Relaxed structures from a DFT study of these cases:
- a parallel bilayer of MoSe2 on WSe2 in AbA BcB stacking; sites lettered from the bottom, anions in capitals, strained to a common lattice
- a parallel bilayer of MoSe2 on WSe2 in AbA CaC stacking; sites lettered from the bottom, anions in capitals, strained to a common lattice
- a parallel bilayer of MoSe2 on WSe2 midway between AbA BcB and AbA CaC stacking; sites lettered from the bottom, anions in capitals, strained to a common lattice

They can include metastable forms, forms that only their symmetry keeps from distorting, and reference structures, such as a clean host or a free molecule. Many lattices were held, and may come from another functional.

A free-standing sheet (2 Se and 1 W atoms), relaxed in r2SCAN+rVV10:
3
Lattice="2.8807 -1.6516 0 2.8807 1.6516 0 0 0 18" pbc="T T F"
Se 0.001 0 7.337
W 1.919 0 9
Se 0.001 0 10.663

A free-standing sheet (1 Mo and 2 Se atoms), relaxed in r2SCAN+rVV10:
3
Lattice="2.8398 -1.6511 0 2.8398 1.6511 0 0 0 18" pbc="T T F"
Se 5.679 0 7.335
Mo 1.895 0 9
Se 5.679 0 10.665

A free-standing sheet (2 Se and 1 W atoms), relaxed in r2SCAN+rVV10:
3
Lattice="2.8602 -1.6514 0 2.8602 1.6514 0 0 0 18" pbc="T T F"
Se 0 0 7.333
W 1.907 0 9
Se 0 0 10.667

A free-standing sheet (1 Mo and 2 Se atoms), relaxed in r2SCAN+rVV10:
3
Lattice="2.8602 -1.6514 0 2.8602 1.6514 0 0 0 18" pbc="T T F"
Se 0 0 7.339
Mo 1.907 0 9
Se 0 0 10.661

A free-standing sheet (1 Mo, 4 Se and 1 W atoms), relaxed in r2SCAN+rVV10:
6
Lattice="2.8602 -1.6514 0 2.8602 1.6514 0 0 0 24" pbc="T T F"
Se 0 0 7.039
W 1.907 0 8.705
Se 0 0 10.374
Se 1.907 0 13.64
Mo 3.814 0 15.3
Se 1.907 0 16.961

A free-standing sheet (1 Mo, 4 Se and 1 W atoms), relaxed in r2SCAN+rVV10:
6
Lattice="2.8602 -1.6514 0 2.8602 1.6514 0 0 0 24" pbc="T T F"
Se 0 0 7.036
W 1.907 0 8.703
Se 0 0 10.371
Se 3.814 0 13.642
Mo 0 0 15.304
Se 3.814 0 16.964

A free-standing sheet (1 Mo, 4 Se and 1 W atoms), relaxed in r2SCAN+rVV10 with the layers' lateral shift held:
6
Lattice="2.8602 -1.6514 0 2.8602 1.6514 0 0 0 24" pbc="T T F"
Se 0 0 6.981
W 1.907 0 8.648
Se 0 0 10.316
Se 2.86 0 13.697
Mo 4.767 0 15.358
Se 2.86 0 17.019

A free-standing sheet (2 Se and 1 W atoms), relaxed in rev-vdW-DF2:
3
Lattice="2.877 -1.6495 0 2.877 1.6495 0 0 0 18" pbc="T T F"
Se 0.001 0 7.318
W 1.916 0 9
Se 0.001 0 10.682

A free-standing sheet (1 Mo and 2 Se atoms), relaxed in rev-vdW-DF2:
3
Lattice="2.8326 -1.6469 0 2.8326 1.6469 0 0 0 18" pbc="T T F"
Se 5.664 0 7.318
Mo 1.89 0 9
Se 5.664 0 10.682

A free-standing sheet (2 Se and 1 W atoms), relaxed in rev-vdW-DF2:
3
Lattice="2.8548 -1.6482 0 2.8548 1.6482 0 0 0 18" pbc="T T F"
Se 0 0 7.313
W 1.903 0 9
Se 0 0 10.687

A free-standing sheet (1 Mo and 2 Se atoms), relaxed in rev-vdW-DF2:
3
Lattice="2.8548 -1.6482 0 2.8548 1.6482 0 0 0 18" pbc="T T F"
Se 0 0 7.322
Mo 1.903 0 9
Se 0 0 10.678

A free-standing sheet (1 Mo, 4 Se and 1 W atoms), relaxed in rev-vdW-DF2:
6
Lattice="2.8548 -1.6482 0 2.8548 1.6482 0 0 0 24" pbc="T T F"
Se 0 0 7.05
W 1.903 0 8.737
Se 0 0 10.426
Se 1.903 0 13.594
Mo 3.806 0 15.272
Se 1.903 0 16.95

A free-standing sheet (1 Mo, 4 Se and 1 W atoms), relaxed in rev-vdW-DF2:
6
Lattice="2.8548 -1.6482 0 2.8548 1.6482 0 0 0 24" pbc="T T F"
Se 0 0 7.047
W 1.903 0 8.734
Se 0 0 10.423
Se 3.806 0 13.596
Mo 0 0 15.276
Se 3.806 0 16.953

A free-standing sheet (1 Mo, 4 Se and 1 W atoms), relaxed in rev-vdW-DF2 with the layers' lateral shift held:
6
Lattice="2.8548 -1.6482 0 2.8548 1.6482 0 0 0 24" pbc="T T F"
Se 0 0 6.988
W 1.903 0 8.675
Se 0 0 10.365
Se 2.855 0 13.655
Mo 4.758 0 15.334
Se 2.854 0 17.011

A free-standing sheet (2 Se and 1 W atoms), relaxed in LDA:
3
Lattice="2.8364 -1.6262 0 2.8364 1.6262 0 0 0 18" pbc="T T F"
Se 0.001 0 7.334
W 1.889 0 9
Se 0.001 0 10.666

A free-standing sheet (1 Mo and 2 Se atoms), relaxed in LDA:
3
Lattice="2.7899 -1.6221 0 2.7899 1.6221 0 0 0 18" pbc="T T F"
Se 5.579 0 7.334
Mo 1.862 0 9
Se 5.579 0 10.666

A free-standing sheet (2 Se and 1 W atoms), relaxed in LDA:
3
Lattice="2.8132 -1.6242 0 2.8132 1.6242 0 0 0 18" pbc="T T F"
Se 0 0 7.328
W 1.875 0 9
Se 0 0 10.672

A free-standing sheet (1 Mo and 2 Se atoms), relaxed in LDA:
3
Lattice="2.8132 -1.6242 0 2.8132 1.6242 0 0 0 18" pbc="T T F"
Se 0 0 7.34
Mo 1.875 0 9
Se 0 0 10.66

A free-standing sheet (1 Mo, 4 Se and 1 W atoms), relaxed in LDA:
6
Lattice="2.8132 -1.6242 0 2.8132 1.6242 0 0 0 24" pbc="T T F"
Se 0 0 7.139
W 1.875 0 8.81
Se 0 0 10.486
Se 1.875 0 13.539
Mo 3.751 0 15.2
Se 1.875 0 16.861

A free-standing sheet (1 Mo, 4 Se and 1 W atoms), relaxed in LDA:
6
Lattice="2.8132 -1.6242 0 2.8132 1.6242 0 0 0 24" pbc="T T F"
Se 0 0 7.134
W 1.875 0 8.806
Se 0 0 10.48
Se 3.751 0 13.543
Mo 0 0 15.206
Se 3.751 0 16.866

A free-standing sheet (1 Mo, 4 Se and 1 W atoms), relaxed in LDA with the layers' lateral shift held:
6
Lattice="2.8132 -1.6242 0 2.8132 1.6242 0 0 0 24" pbc="T T F"
Se 5.626 0 7.064
W 1.875 0 8.736
Se 0.001 0 10.41
Se 2.814 0 13.614
Mo 4.689 0 15.276
Se 2.813 0 16.936
